Relaxed structures from a DFT study of the gas-phase ligand exchange Ir(MeCp)(cod) + AlH3 → IrH(cod) + AlH2(MeCp); cod: 1,5-cyclooctadiene

They can include metastable forms and fragments. Learned potentials proposed many of the starting structures.

A free molecule (14 C, 19 H and 1 Ir atoms, singlet), relaxed in ωB97X-D3(BJ):
34
pbc="F F F"
Ir 0.136 0.097 0.581
C 0.823 -3.081 1.42
H 1.587 -3.196 0.638
H -0.138 -3.432 1.015
H 1.094 -3.737 2.264
C 0.727 -1.652 1.87
C -0.425 -1.04 2.477
H -1.389 -1.526 2.626
C -0.099 0.295 2.826
H -0.763 1.017 3.299
C 1.261 0.532 2.417
H 1.818 1.456 2.569
C 1.787 -0.689 1.873
H 2.807 -0.86 1.531
C 0.831 1.574 -0.737
H 1.759 2.026 -0.368
C -0.38 2.011 -0.089
H -0.257 2.761 0.703
C -1.733 2.074 -0.781
H -1.777 2.925 -1.488
H -2.487 2.279 -0.004
C -2.076 0.748 -1.473
H -1.794 0.771 -2.537
H -3.166 0.589 -1.46
C -1.383 -0.428 -0.781
H -2.069 -1.166 -0.347
C -0.11 -0.938 -1.222
H 0.047 -2.017 -1.094
C 0.684 -0.345 -2.375
H 1.673 -0.83 -2.373
H 0.217 -0.595 -3.347
C 0.869 1.171 -2.213
H 0.098 1.727 -2.77
H 1.83 1.48 -2.652

A free molecule (8 C, 13 H and 1 Ir atoms, singlet), relaxed in ωB97X-D3(BJ):
22
pbc="F F F"
Ir -1.03 -1.046 -1.136
C -1.286 -0.676 0.961
H -2.174 -1.227 1.307
C -0.102 -1.422 0.791
H -0.158 -2.5 1.001
C 1.287 -0.803 0.861
H 1.987 -1.524 1.31
H 1.269 0.06 1.544
C 1.807 -0.384 -0.53
H 2.535 0.445 -0.443
H 2.355 -1.228 -0.981
C 0.693 -0.014 -1.491
H 0.992 -0.064 -2.545
C -0.39 0.894 -1.17
H -0.826 1.443 -2.013
C -0.487 1.614 0.176
H -0.932 2.609 0.025
H 0.526 1.796 0.57
C -1.336 0.825 1.192
H -2.389 1.135 1.098
H -1.032 1.073 2.226
H -1.308 -1.006 -2.754

The reactants' complex (1 Al, 14 C, 22 H and 1 Ir atoms, singlet), relaxed in ωB97X-D3(BJ):
38
pbc="F F F"
Ir 0.028 0.13 0.568
C 0.564 -2.929 1.699
H 1.475 -3.036 1.093
H -0.286 -3.332 1.129
H 0.68 -3.538 2.61
C 0.346 -1.487 2.051
C -0.913 -0.857 2.367
H -1.89 -1.338 2.325
C -0.667 0.5 2.695
H -1.424 1.244 2.942
C 0.742 0.741 2.58
H 1.263 1.676 2.773
C 1.371 -0.505 2.242
H 2.441 -0.689 2.182
C 0.254 1.757 -0.841
H 0.997 2.498 -0.528
C -1.008 1.814 -0.171
H -1.093 2.571 0.618
C -2.338 1.44 -0.806
H -2.662 2.225 -1.513
H -3.089 1.42 0
C -2.287 0.061 -1.478
H -2.054 0.149 -2.55
H -3.278 -0.417 -1.426
C -1.257 -0.843 -0.803
H -1.678 -1.724 -0.306
C 0.09 -0.964 -1.268
H 0.588 -1.93 -1.126
C 0.562 -0.178 -2.479
H 1.633 -0.374 -2.622
H 0.05 -0.558 -3.382
C 0.345 1.335 -2.311
H -0.567 1.667 -2.832
H 1.183 1.872 -2.774
Al 2.65 0.381 -0.121
H 3.208 1.284 1.092
H 3.104 -1.17 -0.109
H 2.919 1.102 -1.521

An intermediate (1 Al, 14 C, 22 H and 1 Ir atoms, singlet), relaxed in ωB97X-D3(BJ):
38
pbc="F F F"
Ir -0.392 0.448 0.371
C 0.744 -3.44 1.206
H 1.697 -3.724 0.729
H -0.026 -3.441 0.414
H 0.482 -4.218 1.939
C 0.839 -2.089 1.847
C 0.495 -1.734 3.111
H 0.092 -2.417 3.864
C 0.591 -0.262 3.301
H 1.029 0.122 4.231
C 1.197 0.222 1.997
H 1.842 1.102 1.956
C 1.274 -0.886 1.107
H 1.973 -0.966 0.272
C -1.77 0.436 -1.237
H -2.787 0.199 -0.908
C -0.875 -0.696 -1.348
H -1.308 -1.672 -1.102
C 0.26 -0.785 -2.353
H -0.121 -1.004 -3.368
H 0.883 -1.648 -2.067
C 1.13 0.481 -2.359
H 0.789 1.19 -3.129
H 2.165 0.223 -2.632
C 1.145 1.183 -1.004
H 2.101 1.151 -0.471
C 0.292 2.248 -0.671
H 0.663 2.962 0.071
C -0.819 2.771 -1.563
H -1.455 3.421 -0.943
H -0.387 3.415 -2.352
C -1.684 1.651 -2.163
H -1.304 1.346 -3.151
H -2.697 2.04 -2.346
Al -1.138 0.465 2.675
H -1.078 1.716 1.348
H -1.422 -0.597 1.18
H -2.418 0.785 3.546
